Relaxed structures: P-6m2 MoP(10-11) on P-421m BaTe3(100)

5 cells of MoP(10-11) on 2 of BaTe3(100), with [10-1-2] along [001]; the film is strained by +4.5% and −1.3% in the plane and −0.7% along its normal. The learned potential PET-MAD placed the film on the substrate, for up to three pairs of terminations. DFT then relaxed up to 6 Å on each side of the interface, with the rest of the substrate held and the rest of the film rigid, and the same atoms of each slab alone.

The interface (12 Ba, 30 Mo, 30 P and 36 Te atoms), relaxed in r2SCAN+rVV10:
108
Lattice="-8.8528 0 0 -4.4264 -7.9709 0 0 0 50.4" pbc="T T F"
Te -11.101 -5.989 7.244
Te -6.675 -5.989 7.244
Te -9.348 -7.631 8.681
Te -4.922 -7.631 8.681
Ba -8.849 -3.997 9.244
Ba -4.422 -3.997 9.244
Te -6.599 -1.398 10.304
Te -2.173 -1.398 10.304
Te -11.057 -5.613 11.37
Te -6.63 -5.613 11.37
Te -8.316 -3.985 12.919
Te -3.889 -3.985 12.919
Ba -4.426 0 12.919
Ba 0 0 12.919
Te -6.655 -2.385 14.52
Te -2.229 -2.385 14.52
Te -11.05 -6.37 15.304
Te -6.624 -6.37 15.304
Ba -8.853 -3.985 16.905
Ba -4.426 -3.985 16.905
Te -4.964 0 16.905
Te -0.537 0 16.905
Te -6.624 -1.601 18.505
Te -2.197 -1.601 18.505
Te -11.082 -5.586 19.289
Te -6.655 -5.586 19.289
Te -8.316 -3.985 20.89
Te -3.889 -3.985 20.89
Ba -4.426 0 20.89
Ba 0 0 20.89
Te -6.655 -2.385 22.491
Te -2.229 -2.385 22.491
Te -11.05 -6.37 23.275
Te -6.624 -6.37 23.275
Ba -8.853 -3.985 24.875
Ba -4.426 -3.985 24.875
Te -4.964 0 24.875
Te -0.537 0 24.875
Te -2.083 -1.711 26.468
Te -6.58 -1.635 26.492
Te -6.804 -4.996 27.496
Te -11.156 -5.153 27.7
Ba -8.714 -7.686 28.272
Ba -4.641 -7.439 28.423
Te -9.729 -5.079 30.297
Te -5.554 -3.908 30.272
Te -2.052 -1.751 30.347
Te -6.636 -0.505 30.433
Mo -10.38 -6.769 32.464
Mo -5.929 -5.323 32.53
Mo -10.388 -3.579 32.455
Mo -5.976 -2.074 32.485
P -4.024 -6.806 32.572
P -4.031 -3.612 32.635
Mo -1.55 -0.275 32.556
P -8.421 -5.237 32.681
P -8.5 -1.998 32.701
P -4.072 -0.406 32.683
Mo -7.881 -6.803 34.52
Mo -3.409 -5.213 34.464
Mo -7.869 -3.611 34.486
Mo -3.466 -2.015 34.505
Mo -7.886 -0.405 34.507
P -10.41 -6.804 34.848
P -10.41 -3.601 34.835
P -6 -1.998 34.847
P -5.95 -5.2 34.874
P -1.574 -0.436 34.882
Mo -5.384 -6.805 36.607
Mo -9.816 -5.201 36.588
Mo -5.391 -3.595 36.594
Mo -9.811 -2.021 36.6
Mo -5.388 -0.421 36.601
P -7.924 -6.792 36.92
P -3.489 -5.202 36.894
P -7.919 -3.611 36.906
P -3.503 -2.015 36.909
P -7.931 -0.422 36.913
Mo -11.748 -6.798 38.665
Mo -7.322 -5.203 38.665
Mo -2.895 -3.609 38.665
Mo -7.322 -2.015 38.665
Mo -2.895 -0.421 38.665
P -5.428 -6.798 39.016
P -9.854 -5.204 39.016
P -5.428 -3.61 39.016
P -9.854 -2.016 39.016
P -5.428 -0.422 39.016
Mo -9.236 -6.797 40.742
Mo -4.809 -5.203 40.742
Mo -9.236 -3.609 40.742
Mo -4.809 -2.015 40.742
Mo -0.383 -0.421 40.742
P -11.732 -6.798 41.084
P -7.306 -5.203 41.084
P -2.88 -3.609 41.084
P -7.306 -2.015 41.084
P -2.88 -0.421 41.084
Mo -6.637 -6.798 42.71
Mo -11.063 -5.204 42.71
Mo -6.637 -3.61 42.71
Mo -2.211 -2.015 42.71
Mo -6.637 -0.421 42.71
P -9.213 -6.796 43.203
P -4.786 -5.202 43.203
P -9.213 -3.607 43.203
P -4.787 -2.013 43.203
P -0.36 -0.419 43.203

The strained slab of P-6m2 MoP(10-11) alone (30 Mo and 30 P atoms), relaxed in r2SCAN+rVV10:
60
Lattice="-8.8528 0 0 -4.4264 -7.9709 0 0 0 24" pbc="T T F"
P -4.061 -6.787 6.64
P -8.488 -5.193 6.64
P -4.062 -3.598 6.64
P -8.488 -2.004 6.64
P -4.06 -0.41 6.64
Mo -10.403 -6.784 6.694
Mo -5.977 -5.19 6.693
Mo -10.403 -3.594 6.693
Mo -5.977 -1.999 6.694
Mo -1.55 -0.405 6.694
Mo -7.851 -6.783 8.59
Mo -3.425 -5.189 8.59
Mo -7.851 -3.594 8.59
Mo -3.425 -2 8.59
Mo -7.851 -0.406 8.59
P -10.387 -6.78 8.959
P -5.961 -5.186 8.959
P -10.387 -3.592 8.959
P -5.961 -1.998 8.959
P -1.534 -0.404 8.96
Mo -5.356 -6.783 10.7
Mo -9.782 -5.189 10.7
Mo -5.356 -3.595 10.7
Mo -9.782 -2 10.7
Mo -5.356 -0.406 10.7
P -7.886 -6.78 11
P -3.459 -5.186 11
P -7.886 -3.591 11
P -3.459 -1.997 11
P -7.886 -0.403 11
Mo -11.701 -6.782 12.763
Mo -7.275 -5.187 12.763
Mo -2.848 -3.593 12.763
Mo -7.275 -1.999 12.763
Mo -2.848 -0.405 12.763
P -5.381 -6.783 13.113
P -9.807 -5.189 13.113
P -5.381 -3.594 13.113
P -9.807 -2 13.113
P -5.381 -0.406 13.113
Mo -9.189 -6.781 14.839
Mo -4.763 -5.187 14.839
Mo -9.189 -3.593 14.839
Mo -4.763 -1.999 14.839
Mo -0.336 -0.405 14.839
P -11.685 -6.782 15.182
P -7.259 -5.188 15.182
P -2.833 -3.593 15.182
P -7.259 -1.999 15.182
P -2.833 -0.405 15.182
Mo -6.59 -6.782 16.808
Mo -11.017 -5.188 16.808
Mo -6.59 -3.594 16.808
Mo -2.164 -2 16.808
Mo -6.59 -0.405 16.808
P -9.166 -6.78 17.301
P -4.74 -5.186 17.301
P -9.166 -3.592 17.301
P -4.74 -1.997 17.301
P -0.313 -0.403 17.301
